Relaxed structures from a DFT study of an adlayer of CHC on Sc/Si-terminated ScSi(010) (axes c < a < b)

They can include metastable forms and reference structures, such as a clean host or a free molecule. Learned potentials proposed many of the starting structures, and made any amorphous part.

A slab (22 C, 11 H, 32 Sc and 32 Si atoms), relaxed in rev-vdW-DF2 with the first 32 atoms held:
97
Lattice="10.8048 0 0 -0.896 10.7675 0 0 0 27.5" pbc="T T F"
Sc 0.619 0.673 6
Sc 6.022 0.673 6
Sc 3.096 3.365 6
Sc 8.499 3.365 6
Sc 0.171 6.057 6
Sc 5.574 6.057 6
Sc 2.648 8.749 6
Sc 8.051 8.749 6
Si 3.321 0.673 6.562
Si 8.723 0.673 6.562
Si 0.395 3.365 6.562
Si 5.798 3.365 6.562
Si 2.873 6.057 6.562
Si 8.275 6.057 6.562
Si -0.053 8.749 6.562
Si 5.35 8.749 6.562
Si 4.559 2.019 8.182
Si 9.961 2.019 8.182
Si 1.634 4.711 8.182
Si 7.036 4.711 8.182
Si 4.111 7.403 8.182
Si 9.514 7.403 8.182
Si 1.186 10.095 8.182
Si 6.588 10.095 8.182
Sc 1.858 2.019 8.744
Sc 7.26 2.019 8.744
Sc 4.335 4.711 8.744
Sc 9.738 4.711 8.744
Sc 1.41 7.403 8.744
Sc 6.812 7.403 8.744
Sc 3.887 10.095 8.744
Sc 9.289 10.095 8.744
Sc 9.976 1.949 10.866
Sc 7.056 4.731 10.93
Sc 1.202 10.183 10.896
Sc 4.565 2.143 11.05
Sc 4.139 7.484 11.014
Sc 6.564 10.046 10.954
Sc 1.658 4.821 11.075
Sc 9.561 7.31 11.09
Si 7.276 1.975 11.353
Si 9.808 4.605 11.414
Si 4.371 4.808 11.436
Si 6.867 7.398 11.435
Si 3.869 10.179 11.374
Si 1.929 2.139 11.518
Si 1.461 7.516 11.535
Si 9.293 9.995 11.494
Si 0.622 0.749 12.76
Si 8.46 3.297 12.785
Si 6.026 0.661 12.953
Si 5.64 6.072 13.022
Si 2.616 9.062 13.043
Si 0.213 5.957 13.141
Si 7.88 8.814 13.099
C 1.568 4.811 13.435
Si 4.144 3.691 13.536
C 9.552 6.922 13.463
Sc -0.125 8.999 13.942
Sc 8.853 0.686 13.96
Sc 0.247 3.181 14.114
Sc 2.885 6.474 14.05
Sc 5.309 8.879 14.123
Sc 2.984 1.312 14.196
C 2.48 4.147 14.334
C 8.717 7.666 14.305
C 5.639 4.681 14.391
C 5.074 0.235 14.538
C 8.826 2.941 14.542
C 0.554 0.913 14.647
C 3.248 9.981 14.648
Sc 8.355 5.211 14.724
Sc 5.901 2.249 15.134
C 1.307 7.538 15.284
H 2.416 4.258 15.434
H 8.67 7.701 15.413
C -0.678 10.597 15.421
C 7.042 10.042 15.482
C 8.07 2.457 15.594
C 6.337 4.74 15.557
C 4.495 7.417 15.617
H 2.814 9.644 15.601
C 10.175 4.778 15.985
C 0.641 8.126 16.156
C 3.986 2.126 16.312
C 3.984 6.635 16.429
C 6.586 9.279 16.352
H 6.036 4.174 16.468
H -0.868 10.713 16.503
H 8.539 2.47 16.598
C 0.284 4.24 16.627
C 2.88 1.765 16.748
H 0.156 8.481 17.047
H 1.974 1.474 17.249
H 3.595 5.998 17.203
H 6.252 8.703 17.194
H 1.055 3.886 17.288

A slab (22 C, 11 H, 32 Sc and 32 Si atoms), relaxed in rev-vdW-DF2 with the first 32 atoms held:
97
Lattice="10.8048 0 0 -0.896 10.7675 0 0 0 27.5" pbc="T T F"
Sc 0.619 0.673 6
Sc 6.022 0.673 6
Sc 3.096 3.365 6
Sc 8.499 3.365 6
Sc 0.171 6.057 6
Sc 5.574 6.057 6
Sc 2.648 8.749 6
Sc 8.051 8.749 6
Si 3.321 0.673 6.562
Si 8.723 0.673 6.562
Si 0.395 3.365 6.562
Si 5.798 3.365 6.562
Si 2.873 6.057 6.562
Si 8.275 6.057 6.562
Si -0.053 8.749 6.562
Si 5.35 8.749 6.562
Si 4.559 2.019 8.182
Si 9.961 2.019 8.182
Si 1.634 4.711 8.182
Si 7.036 4.711 8.182
Si 4.111 7.403 8.182
Si 9.514 7.403 8.182
Si 1.186 10.095 8.182
Si 6.588 10.095 8.182
Sc 1.858 2.019 8.744
Sc 7.26 2.019 8.744
Sc 4.335 4.711 8.744
Sc 9.738 4.711 8.744
Sc 1.41 7.403 8.744
Sc 6.812 7.403 8.744
Sc 3.887 10.095 8.744
Sc 9.289 10.095 8.744
Sc 9.96 2.014 10.858
Sc 6.554 10.033 10.906
Sc 4.569 2.03 10.965
Sc 7.068 4.737 10.982
Sc 1.676 4.822 11.008
Sc 9.528 7.358 11.046
Sc 1.212 10.114 10.995
Sc 4.077 7.424 11.121
Si 9.835 4.647 11.34
Si 1.902 2.145 11.447
Si 6.825 7.399 11.404
Si 3.865 10.081 11.365
Si 7.289 2.01 11.496
Si 4.376 4.718 11.49
Si 1.421 7.46 11.542
Si 9.259 10.045 11.468
Si 0.56 0.809 12.741
Si 6.08 0.543 12.829
Si 8.564 3.436 12.838
Si 5.633 6.057 13.034
Si 3.169 3.406 13.069
Si 0.148 5.95 13.061
Si 7.819 8.876 13.061
Si 2.597 8.937 13.307
C 9.468 6.912 13.419
Sc -0.286 9.078 13.868
Sc 8.899 0.792 14.058
Sc 0.354 3.307 14.078
Sc 2.886 1.013 14.247
C 8.63 7.674 14.233
Sc 5.324 8.889 14.24
Sc 3.028 6.004 14.28
C 5.191 0.394 14.427
C 0.52 1.054 14.622
Sc 5.669 2.584 14.654
C 9.041 3.09 14.681
C 5.328 5.191 14.664
C 1.643 8.026 14.654
C 3.454 10.07 14.685
Sc 7.978 5.226 14.838
C 7.848 2.63 15.289
H 8.542 7.682 15.338
C -0.632 10.68 15.375
C 0.933 7.473 15.51
C 7.07 10.095 15.525
C 1.696 4.757 15.637
C 6.011 4.79 15.726
H 3.012 9.94 15.693
C 4.361 7.553 15.78
C 3.998 2.17 16.103
H 0.291 6.992 16.242
H 7.909 2.405 16.378
C 0.882 4.175 16.372
C 6.668 9.29 16.382
H 0.147 0.001 16.469
C 3.032 1.697 16.72
H 5.607 4.403 16.672
C 3.787 6.96 16.7
C 8.897 5.818 16.775
H 0.188 3.784 17.095
H 6.408 8.655 17.21
H 2.213 1.416 17.357
H 3.332 6.456 17.534
C 9.277 6.2 17.882
H 9.592 6.519 18.858

A slab (22 C, 11 H, 32 Sc and 32 Si atoms), relaxed in rev-vdW-DF2 with the first 32 atoms held:
97
Lattice="10.8048 0 0 -0.896 10.7675 0 0 0 27.5" pbc="T T F"
Sc 0.619 0.673 6
Sc 6.022 0.673 6
Sc 3.096 3.365 6
Sc 8.499 3.365 6
Sc 0.171 6.057 6
Sc 5.574 6.057 6
Sc 2.648 8.749 6
Sc 8.051 8.749 6
Si 3.321 0.673 6.562
Si 8.723 0.673 6.562
Si 0.395 3.365 6.562
Si 5.798 3.365 6.562
Si 2.873 6.057 6.562
Si 8.275 6.057 6.562
Si -0.053 8.749 6.562
Si 5.35 8.749 6.562
Si 4.559 2.019 8.182
Si 9.961 2.019 8.182
Si 1.634 4.711 8.182
Si 7.036 4.711 8.182
Si 4.111 7.403 8.182
Si 9.514 7.403 8.182
Si 1.186 10.095 8.182
Si 6.588 10.095 8.182
Sc 1.858 2.019 8.744
Sc 7.26 2.019 8.744
Sc 4.335 4.711 8.744
Sc 9.738 4.711 8.744
Sc 1.41 7.403 8.744
Sc 6.812 7.403 8.744
Sc 3.887 10.095 8.744
Sc 9.289 10.095 8.744
Sc 9.957 1.998 10.883
Sc 7.073 4.724 10.926
Sc 6.592 10.068 10.904
Sc 4.559 2.001 10.971
Sc 1.65 4.812 11.043
Sc 9.515 7.346 11.03
Sc 4.058 7.422 11.048
Sc 1.244 10.113 11.023
Si 9.801 4.641 11.338
Si 1.897 2.147 11.449
Si 6.8 7.448 11.377
Si 3.9 10.081 11.359
Si 7.246 2.005 11.527
Si 4.355 4.675 11.517
Si 1.406 7.46 11.542
Si 9.273 10.049 11.497
Si 0.611 0.791 12.777
Si 8.522 3.436 12.843
Si 5.723 6.042 12.839
Si 6.128 0.473 12.889
Si 3.187 3.335 13.144
Si 0.132 5.935 13.066
Si 7.805 8.878 13.083
Si 2.776 8.806 13.339
C 9.448 6.875 13.447
Sc -0.168 8.918 13.79
Sc 8.932 0.799 14.13
Sc 0.354 3.276 14.136
C 8.644 7.682 14.252
C 5.184 0.401 14.441
Sc 2.853 0.894 14.381
Sc 3.24 5.875 14.635
C 1.776 7.9 14.646
C 0.495 1.14 14.668
C 8.966 3.151 14.675
C 5.611 6.169 14.687
C 3.572 9.991 14.7
Sc 7.767 5.237 14.801
Sc 5.378 8.431 14.753
Sc 5.587 2.615 14.936
C 5.445 4.87 15.243
C -0.451 10.622 15.239
C 7.829 2.696 15.379
C 0.997 7.337 15.437
H 8.606 7.733 15.355
H 3.029 9.912 15.671
C 7.15 10.111 15.665
C 1.717 4.649 15.792
H 0.336 6.885 16.165
C 3.922 2.011 16.332
H 5.138 4.879 16.323
H -0.622 10.563 16.333
H 8.013 2.439 16.449
C 0.816 4.101 16.447
C 4.173 7.511 16.366
C 6.811 9.357 16.591
C 8.65 5.791 16.761
C 2.964 1.454 16.887
H 0.055 3.725 17.108
C 3.592 6.744 17.149
H 2.137 1.099 17.476
H 6.595 8.764 17.464
C 9.089 6.136 17.858
H 3.076 6.199 17.918
H 9.451 6.421 18.828

A slab (22 C, 11 H, 32 Sc and 32 Si atoms), relaxed in rev-vdW-DF2 with the first 32 atoms held:
97
Lattice="10.8048 0 0 -0.896 10.7675 0 0 0 27.5" pbc="T T F"
Sc 0.619 0.673 6
Sc 6.022 0.673 6
Sc 3.096 3.365 6
Sc 8.499 3.365 6
Sc 0.171 6.057 6
Sc 5.574 6.057 6
Sc 2.648 8.749 6
Sc 8.051 8.749 6
Si 3.321 0.673 6.562
Si 8.723 0.673 6.562
Si 0.395 3.365 6.562
Si 5.798 3.365 6.562
Si 2.873 6.057 6.562
Si 8.275 6.057 6.562
Si -0.053 8.749 6.562
Si 5.35 8.749 6.562
Si 4.559 2.019 8.182
Si 9.961 2.019 8.182
Si 1.634 4.711 8.182
Si 7.036 4.711 8.182
Si 4.111 7.403 8.182
Si 9.514 7.403 8.182
Si 1.186 10.095 8.182
Si 6.588 10.095 8.182
Sc 1.858 2.019 8.744
Sc 7.26 2.019 8.744
Sc 4.335 4.711 8.744
Sc 9.738 4.711 8.744
Sc 1.41 7.403 8.744
Sc 6.812 7.403 8.744
Sc 3.887 10.095 8.744
Sc 9.289 10.095 8.744
Sc 9.975 2.003 10.859
Sc 7.038 4.755 10.938
Sc 6.585 10.048 10.915
Sc 4.569 2.01 10.951
Sc 4.103 7.435 11.033
Sc 1.21 10.112 11.047
Sc 1.641 4.76 11.129
Sc 9.536 7.359 11.129
Si 9.769 4.671 11.293
Si 1.923 2.071 11.449
Si 3.869 10.064 11.358
Si 7.256 2.034 11.494
Si 4.355 4.78 11.488
Si 6.794 7.409 11.464
Si 9.28 10.061 11.47
Si 1.437 7.459 11.573
Si 6.072 0.527 12.814
Si 0.486 0.871 12.842
Si 8.612 3.4 12.783
Si 3.424 3.241 13.069
Si 0.026 5.849 13.122
Si 5.717 5.977 13.055
Si 7.857 8.929 13.09
Si 2.629 8.959 13.319
C 1.22 4.676 13.646
C 9.496 6.92 13.57
Sc 2.988 6.12 13.89
Sc -0.231 9.108 13.895
Sc 8.728 0.868 14.019
Sc 5.349 8.723 14.163
C 2.258 3.966 14.323
C 8.698 7.82 14.321
C 5.248 0.393 14.446
Sc 2.802 0.867 14.454
C 8.844 3.218 14.611
Sc 8.029 5.412 14.587
C 0.114 0.632 14.676
Sc 5.593 2.53 14.737
C 1.714 8.028 14.706
C 3.554 10.033 14.697
Sc 0.208 3.027 14.989
C 7.681 2.874 15.337
H 2.389 3.932 15.422
H 8.549 7.856 15.415
C 4.508 7.112 15.546
C 1.126 7.284 15.504
C 6.992 10.103 15.497
C 1.077 0.136 15.571
H 3.156 9.859 15.72
C 3.924 2.201 16.167
C 4.084 6.187 16.256
H 0.668 6.648 16.253
C 6.606 9.268 16.333
H 7.825 2.726 16.429
H -0.124 10.613 16.59
C 7.711 5.81 16.708
C 2.992 1.807 16.889
C 0.385 3.967 16.965
H 3.803 5.422 16.962
H 6.363 8.568 17.114
H 2.279 1.603 17.666
C 7.609 5.997 17.92
C 0.469 4.564 18.036
H 0.512 5.069 18.983
H 7.522 6.138 18.98

A slab (32 Sc and 32 Si atoms), relaxed in rev-vdW-DF2 with the first 32 atoms held:
64
Lattice="10.8048 0 0 -0.896 10.7675 0 0 0 27.5" pbc="T T F"
Sc 0.619 0.673 6
Sc 6.022 0.673 6
Sc 3.096 3.365 6
Sc 8.499 3.365 6
Sc 0.171 6.057 6
Sc 5.574 6.057 6
Sc 2.648 8.749 6
Sc 8.051 8.749 6
Si 3.321 0.673 6.562
Si 8.723 0.673 6.562
Si 0.395 3.365 6.562
Si 5.798 3.365 6.562
Si 2.873 6.057 6.562
Si 8.275 6.057 6.562
Si -0.053 8.749 6.562
Si 5.35 8.749 6.562
Si 4.559 2.019 8.182
Si 9.961 2.019 8.182
Si 1.634 4.711 8.182
Si 7.036 4.711 8.182
Si 4.111 7.403 8.182
Si 9.514 7.403 8.182
Si 1.186 10.095 8.182
Si 6.588 10.095 8.182
Sc 1.858 2.019 8.744
Sc 7.26 2.019 8.744
Sc 4.335 4.711 8.744
Sc 9.738 4.711 8.744
Sc 1.41 7.403 8.744
Sc 6.812 7.403 8.744
Sc 3.887 10.095 8.744
Sc 9.289 10.095 8.744
Sc 4.558 2.019 10.941
Sc 9.959 2.019 10.94
Sc 1.633 4.71 10.94
Sc 7.036 4.711 10.941
Sc 4.112 7.403 10.94
Sc 9.514 7.402 10.94
Sc 1.186 10.094 10.94
Sc 6.587 10.095 10.94
Si 1.858 2.02 11.497
Si 7.257 2.019 11.497
Si 4.333 4.709 11.497
Si 9.737 4.71 11.497
Si 1.411 7.402 11.496
Si 6.812 7.402 11.496
Si 3.886 10.095 11.497
Si 9.289 10.095 11.496
Si 0.619 0.674 13.158
Si 6.019 0.674 13.16
Si 3.095 3.364 13.16
Si 8.496 3.365 13.158
Si 0.172 6.056 13.158
Si 5.572 6.056 13.158
Si 2.648 8.748 13.159
Si 8.05 8.749 13.157
Sc 3.319 0.673 13.576
Sc 8.72 0.674 13.573
Sc 0.394 3.365 13.574
Sc 5.795 3.365 13.576
Sc 2.873 6.055 13.575
Sc 8.274 6.056 13.573
Sc -0.052 8.748 13.573
Sc 5.348 8.749 13.574
